Relaxed crystal structures

Cs3Mo15Te17 (P63/m), relaxed in r2SCAN+rVV10:
{"group": "P6_3/m", "cell": {"a": 10.24, "c": 21.665}, "sites": [["Cs", "2c", "1/3", "2/3", 0.25], ["Cs", "4e", 0, 0, 0.1405], ["Mo", "6h", 0.528, 0.1779, 0.25], ["Mo", "12i", 0.1767, 0.6481, 0.5385], ["Mo", "12i", 0.1906, 0.5094, 0.6436], ["Te", "4f", "1/3", "2/3", 0.0661], ["Te", "6h", 0.3297, 0.2945, 0.25], ["Te", "12i", 0.0029, 0.6327, 0.6434], ["Te", "12i", 0.0353, 0.3326, 0.5435]]}

NbRu2Pt (P4/mmm), relaxed in r2SCAN+rVV10:
{"group": "P4/mmm", "cell": {"a": 3.907, "c": 3.836}, "sites": [["Nb", "1a", 0, 0, 0], ["Ru", "2e", 0, 0.5, 0.5], ["Pt", "1c", 0.5, 0.5, 0]]}

Cr5Ge3C (P63/mcm), relaxed in r2SCAN+rVV10:
{"group": "P6_3/mcm", "cell": {"a": 7.205, "c": 5.107}, "sites": [["Cr", "4d", "1/3", "2/3", 0], ["Cr", "6g", 0.2219, 0, 0.25], ["Ge", "6g", 0.595, 0, 0.25], ["C", "2b", 0, 0, 0]]}

SrMg5In2 (Immm), relaxed in r2SCAN+rVV10:
{"group": "Immm", "cell": {"a": 4.539, "b": 8.53, "c": 10.909}, "sites": [["Sr", "2a", 0, 0, 0], ["Mg", "2d", 0.5, 0, 0.5], ["Mg", "8l", 0, 0.1811, 0.3497], ["In", "4j", 0.5, 0, 0.2371]]}

Pt3In2 (P63/mmc), relaxed in r2SCAN+rVV10:
{"group": "P6_3/mmc", "cell": {"a": 5.592, "c": 13.727}, "sites": [["Pt", "12k", 0.1659, 0.3318, 0.0898], ["In", "2b", 0, 0, 0.25], ["In", "2c", "1/3", "2/3", 0.25], ["In", "4f", "1/3", "2/3", 0.5845]]}

Ni4Al (I4/m), relaxed in r2SCAN+rVV10:
{"group": "I4/m", "cell": {"a": 5.534, "c": 3.535}, "sites": [["Ni", "8h", 0.197, 0.3999, 0], ["Al", "2a", 0, 0, 0]]}

Ni4Al (P4/mmm), relaxed in r2SCAN+rVV10:
{"group": "P4/mmm", "cell": {"a": 3.507, "c": 17.54}, "sites": [["Al", "2g", 0, 0, 0.1002], ["Al", "2g", 0, 0, 0.301], ["Ni", "2h", 0.5, 0.5, 0.1007], ["Ni", "2h", 0.5, 0.5, 0.3019], ["Ni", "2f", 0, 0.5, 0], ["Ni", "4i", 0, 0.5, 0.2011], ["Ni", "4i", 0, 0.5, 0.4029], ["Ni", "1b", 0, 0, 0.5], ["Ni", "1d", 0.5, 0.5, 0.5]]}

Pt3In (Pm-3m), relaxed in r2SCAN+rVV10:
{"group": "Pm-3m", "cell": {"a": 3.998}, "sites": [["In", "1a", 0, 0, 0], ["Pt", "3c", 0, 0.5, 0.5]]}
